Relaxed structures from a DFT study of Ni(acac)2 adsorbed on Ni/Si-terminated NiSi(111) precovered with 2.6 H per nm²

They can include metastable forms and reference structures, such as a clean host or a free molecule. Learned potentials proposed many of the starting structures, and made any amorphous part.

A slab (C10H18Ni57O4Si64, net moment 1.3 μB), relaxed in rev-vdW-DF2 with the first 68 atoms held:
153
Lattice="12.7812 0 0 -2.3901 12.0786 0 0 0 25" pbc="T T F"
Si 12.391 1.375 6
Si 5.402 4.395 6
Si 11.195 7.415 6
Si 4.207 10.434 6
Ni 7.761 0.351 6.214
Ni 0.773 3.371 6.214
Ni 6.566 6.391 6.214
Ni -0.422 9.41 6.214
Si 2.795 2.331 6.349
Si 8.588 5.351 6.349
Si 1.6 8.37 6.349
Si 7.393 11.39 6.349
Si 8.068 2.721 6.425
Si 1.08 5.741 6.425
Si 6.873 8.76 6.425
Si -0.115 11.78 6.425
Ni 10.09 1.681 6.56
Ni 3.102 4.701 6.56
Ni 8.895 7.721 6.56
Ni 1.907 10.74 6.56
Si 5.46 0.657 6.774
Si 11.253 3.677 6.774
Si 4.265 6.697 6.774
Si 10.058 9.716 6.774
Ni 4.741 2.824 7.511
Ni 10.534 5.844 7.511
Ni 3.546 8.863 7.511
Ni 9.339 11.883 7.511
Ni 1.213 1.257 7.78
Ni 7.007 4.277 7.78
Ni 0.018 7.296 7.78
Ni 5.811 10.316 7.78
Si 7.483 0.404 8.517
Si 0.494 3.424 8.517
Si 6.288 6.443 8.517
Si -0.701 9.463 8.517
Ni 8.646 2.4 8.731
Ni 1.658 5.42 8.731
Ni 7.451 8.439 8.731
Ni 0.463 11.459 8.731
Si 10.668 1.36 8.866
Si 3.16 1.75 8.942
Si 3.68 4.379 8.866
Si 8.953 4.77 8.942
Si 9.473 7.399 8.866
Si 1.965 7.789 8.942
Si 2.485 10.419 8.866
Si 7.758 10.809 8.942
Ni 5.182 0.71 9.077
Ni 10.975 3.73 9.077
Ni 3.987 6.749 9.077
Ni 9.78 9.769 9.077
Si 6.345 2.706 9.291
Si -0.643 5.725 9.291
Si 5.15 8.745 9.291
Si -1.838 11.765 9.291
Ni -0.167 1.853 10.028
Ni 5.627 4.873 10.028
Ni -1.362 7.892 10.028
Ni 4.432 10.912 10.028
Ni 9.087 0.286 10.296
Ni 2.099 3.305 10.296
Ni 7.892 6.325 10.296
Ni 0.903 9.345 10.296
Si 8.368 2.453 11.033
Si 1.38 5.472 11.033
Si 7.173 8.492 11.033
Si 0.185 11.512 11.033
Ni 9.524 4.462 11.248
Ni 3.712 1.464 11.271
Ni 2.528 7.49 11.255
Ni 8.316 10.513 11.272
Si 5.74 0.376 11.432
Si 11.556 3.396 11.421
Si 4.036 3.811 11.434
Si 4.541 6.41 11.442
Si 10.324 9.425 11.413
Si 2.851 9.855 11.441
Si 11.029 0.786 11.465
Ni 6.048 2.731 11.531
Si 9.828 6.827 11.477
Ni 4.853 8.771 11.546
Ni -0.936 5.752 11.572
Ni -2.121 11.793 11.587
Si 7.243 4.727 11.743
Si 1.427 1.713 11.792
Si 0.241 7.745 11.757
Si 6.027 10.775 11.774
Ni 7.656 0.901 12.64
Ni 0.716 3.906 12.609
Ni -0.517 9.94 12.565
Ni 6.431 6.935 12.675
Ni 9.937 2.35 12.826
Ni 2.953 5.345 12.822
Ni 8.711 8.386 12.836
Ni 1.761 11.429 12.78
Ni 4.541 3.408 13.613
Si 9.175 4.412 13.643
Ni 3.339 9.475 13.648
Ni 11.506 0.424 13.678
Ni 10.307 6.484 13.692
Si 2.174 7.378 13.652
Si 7.92 10.452 13.654
Si 6.55 2.458 13.822
Ni 6.853 4.668 13.9
Si -0.504 5.396 13.94
Ni -0.16 7.659 13.922
Si 5.423 8.58 13.856
Ni 5.595 10.786 13.95
Si 3.465 1.288 13.993
Ni 1.08 1.581 13.976
Si 11.887 2.78 13.951
Si 10.655 8.849 13.971
Si -1.724 11.369 14
Si 4.84 5.714 14.106
Si 1.122 9.651 14.132
Si 3.573 11.832 14.206
Si 9.289 0.645 14.301
Si 2.349 3.589 14.275
Si 8.082 6.654 14.293
H 4.595 6.295 15.479
O 3.739 0.736 15.643
H 9.082 1.014 15.75
H 2.092 3.949 15.716
H 7.851 6.968 15.752
O 0.727 10.097 15.754
C 5.073 0.257 15.981
Ni -0.499 11.816 15.981
H 5.719 2.312 16.316
O 1.131 1.359 16.722
H 11.953 3.313 16.723
H 8.537 9.511 16.657
C 1.764 10.057 16.691
C 5.763 1.334 16.814
O -1.778 10.643 16.824
C 2.654 11.062 16.758
H 1.822 7.933 16.917
H 6.818 1.075 16.992
C -0.029 1.414 17.273
C 9.877 11.044 17.291
C 11.914 0.309 17.501
C 1.729 8.838 17.544
H 3.46 10.95 17.488
C -0.5 2.793 17.644
C 8.892 9.95 17.606
H 5.25 1.427 17.786
H 10.933 0.509 17.93
H 0.334 3.376 18.057
H 0.759 8.77 18.063
H 9.39 9.144 18.163
H 8.024 10.315 18.17
H 11.442 2.774 18.349
H 2.54 8.844 18.284

A slab (C10H18Ni57O4Si64, net moment 1.2 μB), relaxed in rev-vdW-DF2 with the first 68 atoms held:
153
Lattice="12.7812 0 0 -2.3901 12.0786 0 0 0 25" pbc="T T F"
Si 12.391 1.375 6
Si 5.402 4.395 6
Si 11.195 7.415 6
Si 4.207 10.434 6
Ni 7.761 0.351 6.214
Ni 0.773 3.371 6.214
Ni 6.566 6.391 6.214
Ni -0.422 9.41 6.214
Si 2.795 2.331 6.349
Si 8.588 5.351 6.349
Si 1.6 8.37 6.349
Si 7.393 11.39 6.349
Si 8.068 2.721 6.425
Si 1.08 5.741 6.425
Si 6.873 8.76 6.425
Si -0.115 11.78 6.425
Ni 10.09 1.681 6.56
Ni 3.102 4.701 6.56
Ni 8.895 7.721 6.56
Ni 1.907 10.74 6.56
Si 5.46 0.657 6.774
Si 11.253 3.677 6.774
Si 4.265 6.697 6.774
Si 10.058 9.716 6.774
Ni 4.741 2.824 7.511
Ni 10.534 5.844 7.511
Ni 3.546 8.863 7.511
Ni 9.339 11.883 7.511
Ni 1.213 1.257 7.78
Ni 7.007 4.277 7.78
Ni 0.018 7.296 7.78
Ni 5.811 10.316 7.78
Si 7.483 0.404 8.517
Si 0.494 3.424 8.517
Si 6.288 6.443 8.517
Si -0.701 9.463 8.517
Ni 8.646 2.4 8.731
Ni 1.658 5.42 8.731
Ni 7.451 8.439 8.731
Ni 0.463 11.459 8.731
Si 10.668 1.36 8.866
Si 3.16 1.75 8.942
Si 3.68 4.379 8.866
Si 8.953 4.77 8.942
Si 9.473 7.399 8.866
Si 1.965 7.789 8.942
Si 2.485 10.419 8.866
Si 7.758 10.809 8.942
Ni 5.182 0.71 9.077
Ni 10.975 3.73 9.077
Ni 3.987 6.749 9.077
Ni 9.78 9.769 9.077
Si 6.345 2.706 9.291
Si -0.643 5.725 9.291
Si 5.15 8.745 9.291
Si -1.838 11.765 9.291
Ni -0.167 1.853 10.028
Ni 5.627 4.873 10.028
Ni -1.362 7.892 10.028
Ni 4.432 10.912 10.028
Ni 9.087 0.286 10.296
Ni 2.099 3.305 10.296
Ni 7.892 6.325 10.296
Ni 0.903 9.345 10.296
Si 8.368 2.453 11.033
Si 1.38 5.472 11.033
Si 7.173 8.492 11.033
Si 0.185 11.512 11.033
Ni 9.527 4.466 11.249
Ni 8.335 10.502 11.236
Ni 3.721 1.451 11.259
Ni 2.529 7.486 11.261
Si 5.749 0.378 11.435
Si 11.555 3.401 11.417
Si 4.034 3.82 11.444
Si 4.542 6.411 11.44
Si 10.361 9.434 11.426
Si 2.845 9.849 11.445
Si 11.027 0.795 11.46
Ni 6.053 2.74 11.546
Si 9.828 6.834 11.47
Ni -0.939 5.768 11.559
Ni 4.859 8.773 11.55
Ni -2.122 11.801 11.579
Si 7.247 4.726 11.746
Si 6.048 10.764 11.744
Si 1.425 1.726 11.78
Si 0.24 7.758 11.764
Ni -0.476 9.956 12.589
Ni 7.642 0.898 12.685
Ni 0.684 3.926 12.656
Ni 6.443 6.934 12.668
Ni 9.946 2.362 12.849
Ni 8.743 8.396 12.833
Ni 1.776 11.392 12.834
Ni 2.958 5.356 12.867
Si 3.381 1.33 13.631
Ni 4.553 3.415 13.632
Si 9.2 4.437 13.641
Si 2.173 7.408 13.645
Ni 3.362 9.462 13.64
Si 7.983 10.441 13.606
Ni 11.531 0.443 13.658
Ni 10.31 6.52 13.693
Si 6.582 2.497 13.854
Ni 6.871 4.69 13.909
Si -0.506 5.467 13.888
Ni -0.152 7.7 13.936
Si 5.414 8.546 13.87
Ni 5.672 10.742 13.914
Ni 1.042 1.616 13.97
Si 11.862 2.808 14.015
Si 10.683 8.889 14.005
Si -1.681 11.422 13.951
Si 4.863 5.74 14.111
Si 3.653 11.771 14.125
Si 2.362 3.555 14.25
Si 9.339 0.598 14.254
Si 8.089 6.676 14.297
Si 1.146 9.662 14.276
H 5.809 0.237 15.522
H 4.631 6.273 15.513
H 0.907 9.986 15.733
H 7.865 7.004 15.757
Ni 12.212 2.313 16.242
C 9.276 0.843 16.305
C 2.308 3.81 16.289
H 4.34 1.957 16.519
H 3.257 4.332 16.476
H 2.172 6.523 16.498
H 8.311 0.385 16.563
H 7.108 10.201 16.55
C 9.32 2.27 16.695
H 7.163 2.483 16.729
O 10.371 2.943 16.702
O -0.015 4.176 16.733
C 1.146 4.635 16.689
C 10.42 0.041 16.815
O 11.586 0.472 16.848
C 2.299 2.448 16.878
O 1.266 1.757 16.956
H 8.088 3.993 17.05
C 1.401 6.048 17.124
H 0.473 6.632 17.091
C 8.057 2.907 17.206
C 3.61 1.893 17.347
C 7.736 10.728 17.29
H 8.67 10.176 17.454
H 3.494 0.851 17.663
H 4.011 2.502 18.174
H 1.783 6.032 18.16
H 7.157 10.768 18.228
H 7.993 2.709 18.291

A slab (C10H18Ni57O4Si64, net moment 1.3 μB), relaxed in rev-vdW-DF2 with the first 68 atoms held:
153
Lattice="12.7812 0 0 -2.3901 12.0786 0 0 0 25" pbc="T T F"
Si 12.391 1.375 6
Si 5.402 4.395 6
Si 11.195 7.415 6
Si 4.207 10.434 6
Ni 7.761 0.351 6.214
Ni 0.773 3.371 6.214
Ni 6.566 6.391 6.214
Ni -0.422 9.41 6.214
Si 2.795 2.331 6.349
Si 8.588 5.351 6.349
Si 1.6 8.37 6.349
Si 7.393 11.39 6.349
Si 8.068 2.721 6.425
Si 1.08 5.741 6.425
Si 6.873 8.76 6.425
Si -0.115 11.78 6.425
Ni 10.09 1.681 6.56
Ni 3.102 4.701 6.56
Ni 8.895 7.721 6.56
Ni 1.907 10.74 6.56
Si 5.46 0.657 6.774
Si 11.253 3.677 6.774
Si 4.265 6.697 6.774
Si 10.058 9.716 6.774
Ni 4.741 2.824 7.511
Ni 10.534 5.844 7.511
Ni 3.546 8.863 7.511
Ni 9.339 11.883 7.511
Ni 1.213 1.257 7.78
Ni 7.007 4.277 7.78
Ni 0.018 7.296 7.78
Ni 5.811 10.316 7.78
Si 7.483 0.404 8.517
Si 0.494 3.424 8.517
Si 6.288 6.443 8.517
Si -0.701 9.463 8.517
Ni 8.646 2.4 8.731
Ni 1.658 5.42 8.731
Ni 7.451 8.439 8.731
Ni 0.463 11.459 8.731
Si 10.668 1.36 8.866
Si 3.16 1.75 8.942
Si 3.68 4.379 8.866
Si 8.953 4.77 8.942
Si 9.473 7.399 8.866
Si 1.965 7.789 8.942
Si 2.485 10.419 8.866
Si 7.758 10.809 8.942
Ni 5.182 0.71 9.077
Ni 10.975 3.73 9.077
Ni 3.987 6.749 9.077
Ni 9.78 9.769 9.077
Si 6.345 2.706 9.291
Si -0.643 5.725 9.291
Si 5.15 8.745 9.291
Si -1.838 11.765 9.291
Ni -0.167 1.853 10.028
Ni 5.627 4.873 10.028
Ni -1.362 7.892 10.028
Ni 4.432 10.912 10.028
Ni 9.087 0.286 10.296
Ni 2.099 3.305 10.296
Ni 7.892 6.325 10.296
Ni 0.903 9.345 10.296
Si 8.368 2.453 11.033
Si 1.38 5.472 11.033
Si 7.173 8.492 11.033
Si 0.185 11.512 11.033
Ni 3.712 1.456 11.249
Ni 2.534 7.487 11.239
Ni 9.514 4.466 11.273
Ni 8.322 10.511 11.27
Si 5.741 0.383 11.432
Si 11.538 3.388 11.425
Si 4.551 6.408 11.425
Si 9.831 6.826 11.443
Si 10.338 9.435 11.413
Si 2.848 9.864 11.43
Si 11.026 0.789 11.469
Ni 6.041 2.736 11.533
Si 4.031 3.807 11.47
Ni -0.917 5.765 11.614
Ni 4.858 8.785 11.583
Ni -2.119 11.801 11.592
Si 1.435 1.712 11.78
Si 7.217 4.742 11.763
Si 0.249 7.75 11.756
Si 6.034 10.781 11.773
Ni 0.705 3.893 12.586
Ni 6.483 6.943 12.578
Ni -0.503 9.929 12.565
Ni 7.645 0.896 12.666
Ni 9.922 2.34 12.842
Ni 2.936 5.367 12.83
Ni 8.731 8.381 12.815
Ni 1.762 11.441 12.778
Si 2.266 7.445 13.615
Ni 3.314 9.521 13.645
Ni 11.502 0.398 13.682
Ni 4.532 3.467 13.67
Si 9.115 4.393 13.662
Ni 10.256 6.47 13.655
Si 7.924 10.42 13.655
Si 6.544 2.492 13.817
Ni 6.811 4.719 13.937
Ni -0.153 7.583 13.939
Ni 5.59 10.68 13.938
Si 3.476 1.311 14
Ni 1.079 1.556 13.954
Si 11.886 2.742 13.976
Si -0.684 5.239 13.963
Si 4.859 5.872 14.016
Si 5.264 8.413 13.958
Si 10.668 8.824 13.976
Si -1.723 11.344 14.006
Si 1.107 9.654 14.138
Si 3.593 11.837 14.194
Si 9.28 0.58 14.295
Si 2.311 3.58 14.261
Si 8.06 6.686 14.281
H 0.312 6.257 14.836
O 3.751 0.736 15.641
H 2.037 3.939 15.7
H 7.809 7.046 15.725
H 9.063 0.907 15.752
O 0.739 10.096 15.763
C 5.09 0.263 15.972
Ni -0.494 11.809 15.986
H 5.732 2.319 16.31
H 8.56 9.474 16.654
C 1.788 10.059 16.686
C 2.676 11.066 16.747
O 1.139 1.335 16.759
C 5.777 1.341 16.806
H 11.936 3.276 16.784
O -1.764 10.621 16.824
H 1.873 7.935 16.9
H 6.834 1.084 16.984
C -0.02 1.382 17.308
C 9.89 11.012 17.299
C 11.923 0.273 17.523
C 1.773 8.835 17.533
H 3.49 10.953 17.468
C 8.912 9.91 17.606
C -0.495 2.755 17.696
H 5.264 1.432 17.778
H 10.941 0.465 17.954
H 0.342 3.342 18.097
H 0.807 8.752 18.057
H 9.415 9.104 18.159
H 8.042 10.266 18.172
H 2.588 8.845 18.267
H 11.46 2.726 18.417

A slab (C10H18Ni57O4Si64, net moment 1.2 μB), relaxed in rev-vdW-DF2 with the first 68 atoms held:
153
Lattice="12.7812 0 0 -2.3901 12.0786 0 0 0 25" pbc="T T F"
Si 12.391 1.375 6
Si 5.402 4.395 6
Si 11.195 7.415 6
Si 4.207 10.434 6
Ni 7.761 0.351 6.214
Ni 0.773 3.371 6.214
Ni 6.566 6.391 6.214
Ni -0.422 9.41 6.214
Si 2.795 2.331 6.349
Si 8.588 5.351 6.349
Si 1.6 8.37 6.349
Si 7.393 11.39 6.349
Si 8.068 2.721 6.425
Si 1.08 5.741 6.425
Si 6.873 8.76 6.425
Si -0.115 11.78 6.425
Ni 10.09 1.681 6.56
Ni 3.102 4.701 6.56
Ni 8.895 7.721 6.56
Ni 1.907 10.74 6.56
Si 5.46 0.657 6.774
Si 11.253 3.677 6.774
Si 4.265 6.697 6.774
Si 10.058 9.716 6.774
Ni 4.741 2.824 7.511
Ni 10.534 5.844 7.511
Ni 3.546 8.863 7.511
Ni 9.339 11.883 7.511
Ni 1.213 1.257 7.78
Ni 7.007 4.277 7.78
Ni 0.018 7.296 7.78
Ni 5.811 10.316 7.78
Si 7.483 0.404 8.517
Si 0.494 3.424 8.517
Si 6.288 6.443 8.517
Si -0.701 9.463 8.517
Ni 8.646 2.4 8.731
Ni 1.658 5.42 8.731
Ni 7.451 8.439 8.731
Ni 0.463 11.459 8.731
Si 10.668 1.36 8.866
Si 3.16 1.75 8.942
Si 3.68 4.379 8.866
Si 8.953 4.77 8.942
Si 9.473 7.399 8.866
Si 1.965 7.789 8.942
Si 2.485 10.419 8.866
Si 7.758 10.809 8.942
Ni 5.182 0.71 9.077
Ni 10.975 3.73 9.077
Ni 3.987 6.749 9.077
Ni 9.78 9.769 9.077
Si 6.345 2.706 9.291
Si -0.643 5.725 9.291
Si 5.15 8.745 9.291
Si -1.838 11.765 9.291
Ni -0.167 1.853 10.028
Ni 5.627 4.873 10.028
Ni -1.362 7.892 10.028
Ni 4.432 10.912 10.028
Ni 9.087 0.286 10.296
Ni 2.099 3.305 10.296
Ni 7.892 6.325 10.296
Ni 0.903 9.345 10.296
Si 8.368 2.453 11.033
Si 1.38 5.472 11.033
Si 7.173 8.492 11.033
Si 0.185 11.512 11.033
Ni 2.537 7.482 11.228
Ni 3.724 1.446 11.269
Ni 9.532 4.469 11.255
Ni 8.322 10.504 11.26
Si 5.762 0.375 11.431
Si 11.559 3.405 11.412
Si 4.029 3.825 11.434
Si 4.542 6.413 11.434
Si 9.827 6.84 11.45
Si 10.349 9.435 11.433
Si 11.021 0.8 11.453
Si 2.846 9.846 11.47
Ni 6.062 2.749 11.581
Ni -0.919 5.791 11.603
Ni 4.849 8.776 11.558
Ni -2.128 11.801 11.577
Si 7.248 4.734 11.741
Si 0.263 7.758 11.749
Si 1.42 1.725 11.778
Si 6.027 10.778 11.766
Ni 7.702 0.907 12.592
Ni 0.688 3.918 12.627
Ni -0.469 9.928 12.576
Ni 6.433 6.925 12.668
Ni 8.73 8.386 12.839
Ni 1.764 11.391 12.837
Ni 9.964 2.371 12.851
Ni 2.953 5.373 12.863
Ni 11.528 0.427 13.645
Si 3.356 1.338 13.632
Ni 4.503 3.418 13.619
Si 9.156 4.404 13.643
Si 2.297 7.479 13.594
Si 7.969 10.438 13.63
Ni 10.243 6.514 13.672
Ni 3.382 9.534 13.702
Si 6.417 2.318 13.943
Ni 6.832 4.563 13.894
Si -0.708 5.302 13.917
Ni -0.158 7.623 13.925
Si 5.451 8.587 13.857
Si -1.694 11.39 13.943
Ni 1.035 1.597 13.968
Si 10.682 8.871 14.012
Ni 5.659 10.797 13.959
Si 3.682 11.908 14.034
Si 11.873 2.798 14.057
Si 4.876 5.72 14.095
Si 2.332 3.567 14.245
Si 9.349 0.629 14.255
Si 8.037 6.611 14.289
Si 1.122 9.638 14.266
H 0.375 6.316 14.72
H 4.655 6.285 15.486
H 0.88 9.929 15.728
H 7.801 6.909 15.751
C 9.287 0.888 16.312
Ni 12.237 2.322 16.293
C 2.338 3.794 16.292
H 4.361 1.918 16.456
H 3.299 4.302 16.458
H 2.203 6.519 16.519
H 8.316 0.439 16.565
H 7.054 10.25 16.572
C 9.345 2.312 16.71
H 7.191 2.553 16.737
O 10.403 2.974 16.726
C 1.199 4.624 16.739
C 10.419 0.069 16.822
O 0.033 4.182 16.794
O 11.59 0.487 16.869
C 2.331 2.424 16.864
O 1.294 1.742 16.959
H 8.134 4.047 17.074
C 8.089 2.961 17.222
C 1.49 6.024 17.197
C 3.647 1.852 17.299
H 0.564 6.606 17.269
C 7.717 10.758 17.294
H 8.642 10.186 17.428
H 3.526 0.807 17.607
H 4.072 2.448 18.122
H 1.97 5.978 18.19
H 8.018 2.755 18.305
H 7.171 10.808 18.251

A slab (C10H18Ni57O4Si64), relaxed in rev-vdW-DF2 with the first 68 atoms held:
153
Lattice="12.7812 0 0 -2.3901 12.0786 0 0 0 25" pbc="T T F"
Si 12.391 1.375 6
Si 5.402 4.395 6
Si 11.195 7.415 6
Si 4.207 10.434 6
Ni 7.761 0.351 6.214
Ni 0.773 3.371 6.214
Ni 6.566 6.391 6.214
Ni -0.422 9.41 6.214
Si 2.795 2.331 6.349
Si 8.588 5.351 6.349
Si 1.6 8.37 6.349
Si 7.393 11.39 6.349
Si 8.068 2.721 6.425
Si 1.08 5.741 6.425
Si 6.873 8.76 6.425
Si -0.115 11.78 6.425
Ni 10.09 1.681 6.56
Ni 3.102 4.701 6.56
Ni 8.895 7.721 6.56
Ni 1.907 10.74 6.56
Si 5.46 0.657 6.774
Si 11.253 3.677 6.774
Si 4.265 6.697 6.774
Si 10.058 9.716 6.774
Ni 4.741 2.824 7.511
Ni 10.534 5.844 7.511
Ni 3.546 8.863 7.511
Ni 9.339 11.883 7.511
Ni 1.213 1.257 7.78
Ni 7.007 4.277 7.78
Ni 0.018 7.296 7.78
Ni 5.811 10.316 7.78
Si 7.483 0.404 8.517
Si 0.494 3.424 8.517
Si 6.288 6.443 8.517
Si -0.701 9.463 8.517
Ni 8.646 2.4 8.731
Ni 1.658 5.42 8.731
Ni 7.451 8.439 8.731
Ni 0.463 11.459 8.731
Si 10.668 1.36 8.866
Si 3.16 1.75 8.942
Si 3.68 4.379 8.866
Si 8.953 4.77 8.942
Si 9.473 7.399 8.866
Si 1.965 7.789 8.942
Si 2.485 10.419 8.866
Si 7.758 10.809 8.942
Ni 5.182 0.71 9.077
Ni 10.975 3.73 9.077
Ni 3.987 6.749 9.077
Ni 9.78 9.769 9.077
Si 6.345 2.706 9.291
Si -0.643 5.725 9.291
Si 5.15 8.745 9.291
Si -1.838 11.765 9.291
Ni -0.167 1.853 10.028
Ni 5.627 4.873 10.028
Ni -1.362 7.892 10.028
Ni 4.432 10.912 10.028
Ni 9.087 0.286 10.296
Ni 2.099 3.305 10.296
Ni 7.892 6.325 10.296
Ni 0.903 9.345 10.296
Si 8.368 2.453 11.033
Si 1.38 5.472 11.033
Si 7.173 8.492 11.033
Si 0.185 11.512 11.033
Ni 3.721 1.445 11.264
Ni 9.517 4.459 11.252
Ni 2.526 7.486 11.266
Ni 8.322 10.504 11.265
Si 5.739 0.369 11.428
Si 11.538 3.39 11.428
Si 4.544 6.411 11.424
Si 10.344 9.429 11.429
Si 11.026 0.788 11.463
Si 4.035 3.808 11.466
Si 9.829 6.822 11.469
Si 2.84 9.848 11.465
Ni 6.055 2.742 11.584
Ni -0.931 5.761 11.584
Ni 4.86 8.782 11.586
Ni -2.126 11.801 11.585
Si 1.435 1.718 11.762
Si 7.231 4.738 11.763
Si 0.239 7.758 11.763
Si 6.037 10.774 11.755
Ni 7.681 0.877 12.566
Ni 0.697 3.899 12.574
Ni 6.489 6.919 12.564
Ni -0.499 9.94 12.58
Ni 9.93 2.342 12.831
Ni 2.939 5.362 12.835
Ni 8.734 8.382 12.831
Ni 1.745 11.402 12.837
Ni 11.484 0.426 13.675
Si 3.363 1.371 13.665
Ni 4.496 3.448 13.682
Si 9.167 4.391 13.652
Ni 10.293 6.472 13.682
Si 2.166 7.409 13.665
Ni 3.299 9.484 13.679
Si 7.962 10.42 13.672
Ni 1.021 1.579 13.925
Ni 6.822 4.593 13.926
Si -0.551 5.343 13.95
Ni -0.174 7.619 13.928
Ni 5.617 10.626 13.914
Si 6.433 2.319 13.951
Si 11.867 2.802 14.004
Si 4.888 5.817 13.987
Si 5.227 8.348 13.966
Si 10.669 8.839 14.006
Si -1.749 11.383 13.951
Si 3.687 11.855 14.003
Si 9.262 0.565 14.242
Si 8.068 6.611 14.245
Si 2.273 3.595 14.265
Si 1.082 9.636 14.27
H 8.987 0.88 15.685
H 1.996 3.904 15.715
H 7.79 6.923 15.721
H 0.825 9.947 15.723
H 8.719 2.896 16.731
H 3.787 5.365 16.934
H 2.854 6.904 16.883
H 5.14 11.151 17.062
H 10.439 2.905 17.245
H -0.166 7.143 17.173
H -1.102 8.675 17.178
H 3.971 9.013 17.231
H 11.473 5.034 17.325
C 3.631 6.339 17.419
C 4.921 8.502 17.384
H 6.912 11.235 17.36
C 9.429 3.26 17.488
C 10.517 5.538 17.462
C 4.926 7.104 17.477
C 9.356 4.761 17.553
O 5.975 6.385 17.646
C 10.507 6.931 17.611
C 6.075 9.275 17.583
O 8.17 5.227 17.703
Ni 7.714 7.016 17.682
O 9.451 7.646 17.748
C -0.979 7.697 17.661
O 7.256 8.803 17.734
C 5.969 10.771 17.675
H 3.275 6.148 18.444
H 9.118 2.835 18.455
H -0.703 7.874 18.714
H 5.781 11.057 18.723
